Relaxed surfaces of LaCaCuCoGe2N2 (Pmm2)

Miller indices refer to the conventional cell with roughly a = 3.8 Å, b = 3.8 Å, c = 8.7 Å. A slab's termination, or an adsorbate's site, needn't be the most stable one. Unless it was free, the lattice is the bulk crystal's, which may come from another functional.

A (111) slab (6 Ca, 6 Co, 6 Cu, 12 Ge, 6 La and 12 N atoms), relaxed in RPBE with the first 26 atoms held:
48
Lattice="5.4122 0 0 -0.0039 18.7061 0 0 0 22.5731" pbc="T T F"
Ge 0.101 4.861 6.549
Ge 2.805 14.214 6.549
La 2.732 6.603 7.154
N 5.39 6.639 7.242
La 0.024 15.957 7.154
N 2.682 15.992 7.242
Cu 4.017 3.154 7.4
Cu 1.309 12.507 7.4
Co 1.253 3.169 7.624
Co 3.957 12.522 7.624
N 2.719 8.753 7.93
N 0.011 18.106 7.93
Ca 5.403 8.926 7.968
Ca 2.695 18.279 7.968
Ge 5.355 1.269 8.219
Ge 2.647 10.622 8.219
Ge 2.71 4.031 9.16
Ge 0.002 13.384 9.16
La 0.004 5.758 9.682
N 2.71 5.873 9.717
La 2.708 15.111 9.682
N 0.002 15.226 9.717
Cu 1.358 2.263 10.04
Co 4.064 2.262 10.039
Co 1.356 11.615 10.039
Cu 4.062 11.616 10.04
N 0.038 8.057 10.365
Ca 2.724 8.211 10.392
N 2.742 17.41 10.365
Ca 0.016 17.564 10.392
Ge 2.76 0.499 10.923
Ge 0.052 9.852 10.923
Ge 5.374 3.258 11.891
Ge 2.666 12.611 11.891
N 0.074 5.166 12.136
N 2.778 14.519 12.136
La 2.688 5.003 12.275
La 5.392 14.356 12.275
Co 1.32 1.393 12.468
Co 4.024 10.746 12.468
Cu 4.007 1.425 12.731
Cu 1.298 10.778 12.731
Ca 0.051 7.43 12.798
Ca 2.755 16.783 12.798
N 2.71 7.284 12.851
N 0.002 16.637 12.851
Ge 2.848 9.051 13.446
Ge 0.14 18.404 13.446

A (111) slab with N added as an adsorbate (6 Ca, 6 Co, 6 Cu, 12 Ge, 6 La and 13 N atoms), relaxed in RPBE with the first 26 atoms held:
49
Lattice="5.4122 0 0 -0.0039 18.7061 0 0 0 22.5731" pbc="T T F"
Ge 2.824 9.039 6.619
Ge 0.116 18.392 6.619
N 2.689 7.27 7.213
N 5.393 16.623 7.213
Ca 0.033 7.418 7.264
Ca 2.737 16.771 7.264
Cu 3.987 1.406 7.372
Cu 1.279 10.759 7.372
Co 1.291 1.377 7.61
Co 3.995 10.73 7.61
La 2.68 4.991 7.793
La 5.385 14.344 7.793
N 0.056 5.157 7.931
N 2.76 14.51 7.931
Ge 5.365 3.252 8.183
Ge 2.657 12.605 8.183
Ge 2.712 0.475 9.16
Ge 0.004 9.828 9.16
N 0.004 8.034 9.703
Ca 2.71 8.187 9.656
N 2.708 17.387 9.703
Ca 0.002 17.54 9.656
Cu 1.358 2.263 10.034
Co 4.064 2.262 10.034
Co 1.356 11.615 10.034
Cu 4.062 11.616 10.034
N 2.667 5.83 10.295
La 0.014 5.702 10.449
La 2.715 15.065 10.396
N 0.026 15.238 10.4
Ge 2.769 4.008 10.851
Ge 0.026 13.386 10.911
Ge 0.046 1.292 11.823
Ge 2.627 10.611 11.851
N 2.667 8.768 12.143
Ca 5.362 8.892 12.105
Ca 2.747 18.276 12.087
N 0.049 18.146 12.175
Co 3.975 12.511 12.446
Cu 4.203 3.232 12.579
Co 1.348 3.251 12.555
Cu 1.335 12.531 12.67
N 5.32 6.665 12.774
N 2.74 15.987 12.815
La 0.051 15.97 12.922
La 2.655 6.512 12.964
Ge 2.845 14.219 13.539
Ge 5.254 5.04 13.839
N 1.635 4.37 13.858

A (111) slab with N added as an adsorbate (6 Ca, 6 Co, 6 Cu, 12 Ge, 6 La and 13 N atoms), relaxed in RPBE with the first 26 atoms held:
49
Lattice="5.4122 0 0 -0.0039 18.7061 0 0 0 22.5731" pbc="T T F"
Ge 0.101 4.861 6.549
Ge 2.805 14.214 6.549
La 2.732 6.603 7.154
N 5.39 6.639 7.242
La 0.024 15.957 7.154
N 2.682 15.992 7.242
Cu 4.017 3.154 7.4
Cu 1.309 12.507 7.4
Co 1.253 3.169 7.624
Co 3.957 12.522 7.624
N 2.719 8.753 7.93
N 0.011 18.106 7.93
Ca 5.403 8.926 7.968
Ca 2.695 18.279 7.968
Ge 5.355 1.269 8.219
Ge 2.647 10.622 8.219
Ge 2.71 4.031 9.16
Ge 0.002 13.384 9.16
La 0.004 5.758 9.682
N 2.71 5.873 9.717
La 2.708 15.111 9.682
N 0.002 15.226 9.717
Cu 1.358 2.263 10.04
Co 4.064 2.262 10.039
Co 1.356 11.615 10.039
Cu 4.062 11.616 10.04
N 0.019 8.088 10.413
Ca 2.728 8.237 10.416
N 2.743 17.395 10.386
Ca 0.012 17.521 10.412
Ge 2.752 0.49 10.935
Ge 0.072 9.889 10.967
Ge 2.601 12.595 11.805
Ge 5.378 3.267 11.889
N 0.074 5.179 12.133
N 2.78 14.448 12.147
La 2.693 5.039 12.266
Co 1.298 1.382 12.467
La 5.358 14.204 12.451
Co 4.063 10.928 12.619
Cu 4.014 1.423 12.721
N 2.767 7.334 12.817
Ca 0.002 7.438 12.808
Ca 2.749 16.737 12.814
Cu 1.232 10.917 12.929
N 5.391 16.623 12.931
Ge 2.735 9.076 13.539
N 5.117 11.987 13.47
Ge 0.137 18.388 13.453

A (111) slab with N added as an adsorbate (6 Ca, 6 Co, 6 Cu, 12 Ge, 6 La and 13 N atoms), relaxed in RPBE with the first 26 atoms held:
49
Lattice="5.4122 0 0 -0.0039 18.7061 0 0 0 22.5731" pbc="T T F"
Ge 2.824 9.039 6.619
Ge 0.116 18.392 6.619
N 2.689 7.27 7.213
N 5.393 16.623 7.213
Ca 0.033 7.418 7.264
Ca 2.737 16.771 7.264
Cu 3.987 1.406 7.372
Cu 1.279 10.759 7.372
Co 1.291 1.377 7.61
Co 3.995 10.73 7.61
La 2.68 4.991 7.793
La 5.385 14.344 7.793
N 0.056 5.157 7.931
N 2.76 14.51 7.931
Ge 5.365 3.252 8.183
Ge 2.657 12.605 8.183
Ge 2.712 0.475 9.16
Ge 0.004 9.828 9.16
N 0.004 8.034 9.703
Ca 2.71 8.187 9.656
N 2.708 17.387 9.703
Ca 0.002 17.54 9.656
Cu 1.358 2.263 10.034
Co 4.064 2.262 10.034
Co 1.356 11.615 10.034
Cu 4.062 11.616 10.034
N 2.658 5.837 10.395
La 2.713 15.056 10.395
N 0.028 15.233 10.397
La 5.41 5.721 10.482
Ge 2.826 4.002 10.933
Ge 0.028 13.381 10.911
Ge 5.403 1.239 11.737
Ge 2.631 10.647 11.845
N 2.721 8.791 12.115
Ca 5.35 8.992 12.084
Ca 2.718 18.252 12.102
N 0.008 18.119 12.163
Co 1.491 2.972 12.48
Co 3.979 12.522 12.456
Cu 4.398 3.355 12.705
Cu 1.312 12.523 12.695
N 0.137 6.772 12.795
N 2.7 15.979 12.819
La 2.531 6.657 12.935
La 0.036 15.942 12.925
Ge 2.824 14.214 13.546
N 0.71 3.976 13.606
Ge 5.135 5.478 14.191
